Relaxed crystal structures

Ba3Sc2W2O12 (Pn-3m), relaxed in r2SCAN:
{"group": "Pn-3m", "origin": 2, "cell": {"a": 8.107}, "sites": [["Ba", "6d", 0.25, 0.75, 0.75], ["W", "4b", 0, 0, 0], ["Sc", "4c", 0.5, 0.5, 0.5], ["O", "24k", 0.9954, 0.9954, 0.238]]}

Ba3Sc2Te2O12 (Pn-3m), relaxed in r2SCAN:
{"group": "Pn-3m", "origin": 2, "cell": {"a": 8.113}, "sites": [["Ba", "6d", 0.25, 0.75, 0.75], ["Te", "4b", 0, 0, 0], ["Sc", "4c", 0.5, 0.5, 0.5], ["O", "24k", 0.995, 0.995, 0.2388]]}

Sr3Sc2Te2O12 (R-3), relaxed in r2SCAN:
{"group": "R-3", "cell": {"a": 11.279, "c": 13.781}, "sites": [["Sr", "18f", 0.666, 0.831, 0.5831], ["Te", "3a", 0, 0, 0], ["Te", "9e", 0.5, 0, 0], ["Sc", "3b", 0, 0, 0.5], ["Sc", "9d", 0.5, 0, 0.5], ["O", "18f", 0.1646, 0.0937, 0.0753], ["O", "18f", 0.6614, 0.0858, 0.0785], ["O", "18f", 0.1547, 0.5921, 0.0851], ["O", "18f", 0.6582, 0.5972, 0.0816]]}

La5Sc3Ti3O18 (P-1), relaxed in r2SCAN:
{"group": "P-1", "cell": {"a": 7.941, "b": 12.592, "c": 7.918, "alpha": 90.24, "beta": 90.08, "gamma": 108.27}, "sites": [["Ti", "1a", 0, 0, 0], ["Sc", "1d", 0.5, 0, 0], ["Sc", "1b", 0, 0, 0.5], ["Ti", "1f", 0.5, 0, 0.5], ["Sc", "2i", 0.1723, 0.3288, 0.0057], ["Ti", "2i", 0.6647, 0.3309, 0.0044], ["Ti", "2i", 0.1718, 0.3295, 0.4964], ["Sc", "2i", 0.6616, 0.3303, 0.4912], ["La", "2i", 0.8552, 0.1701, 0.2487], ["La", "2i", 0.5204, 0.5099, 0.2494], ["La", "2i", 0.0143, 0.5131, 0.249], ["La", "2i", 0.6722, 0.8474, 0.2513], ["La", "2i", 0.1791, 0.8416, 0.2525], ["O", "2i", 0.0014, 0.968, 0.2429], ["O", "2i", 0.4771, 0.0088, 0.259], ["O", "2i", 0.1292, 0.3542, 0.2608], ["O", "2i", 0.7163, 0.3161, 0.2366], ["O", "2i", 0.3483, 0.6344, 0.2473], ["O", "2i", 0.7878, 0.6875, 0.2544], ["O", "2i", 0.2369, 0.9864, 0.9568], ["O", "2i", 0.9053, 0.3181, 0.948], ["O", "2i", 0.5545, 0.6368, 0.9733], ["O", "2i", 0.0828, 0.1607, 0.0316], ["O", "2i", 0.7834, 0.4985, 0.0345], ["O", "2i", 0.425, 0.8253, 0.0493], ["O", "2i", 0.2465, 0.981, 0.5419], ["O", "2i", 0.9145, 0.3168, 0.5486], ["O", "2i", 0.5758, 0.6339, 0.5282], ["O", "2i", 0.0933, 0.1737, 0.4765], ["O", "2i", 0.7848, 0.5054, 0.4545], ["O", "2i", 0.434, 0.8365, 0.4557]]}

Ba3Sc2Te2O12 (P-4m2), relaxed in r2SCAN:
{"group": "P-4m2", "cell": {"a": 5.718, "c": 8.16}, "sites": [["Ba", "1b", 0.5, 0.5, 0], ["Ba", "1c", 0.5, 0.5, 0.5], ["Ba", "1d", 0, 0, 0.5], ["Te", "2g", 0, 0.5, 0.2473], ["Sc", "2g", 0, 0.5, 0.7646], ["O", "2g", 0, 0.5, 0.0136], ["O", "2g", 0, 0.5, 0.4883], ["O", "8l", 0.2442, 0.2656, 0.2554]]}

Ba3Sc2Te2O12 (P-6m2), relaxed in r2SCAN:
{"group": "P-6m2", "cell": {"a": 5.937, "c": 9.644}, "sites": [["Ba", "2g", 0, 0, 0.2837], ["Ba", "1f", "2/3", "1/3", 0.5], ["Te", "2i", "2/3", "1/3", 0.1412], ["Sc", "2h", "1/3", "2/3", 0.359], ["O", "3j", 0.8083, 0.1917, 0], ["O", "6n", 0.5143, 0.4857, 0.2499], ["O", "3k", 0.1804, 0.8196, 0.5]]}

Ba3Sc2Te2O12 (P42/mcm), relaxed in r2SCAN:
{"group": "P4_2/mcm", "cell": {"a": 8.137, "c": 8.088}, "sites": [["Ba", "2d", 0.5, 0.5, 0.25], ["Ba", "4e", 0, 0.5, 0.25], ["Te", "4i", 0.248, 0.248, 0], ["Sc", "4j", 0.2329, 0.2329, 0.5], ["O", "8n", 0.2611, 0.0135, 0], ["O", "8n", 0.2506, 0.4891, 0], ["O", "8o", 0.2548, 0.2548, 0.2394]]}
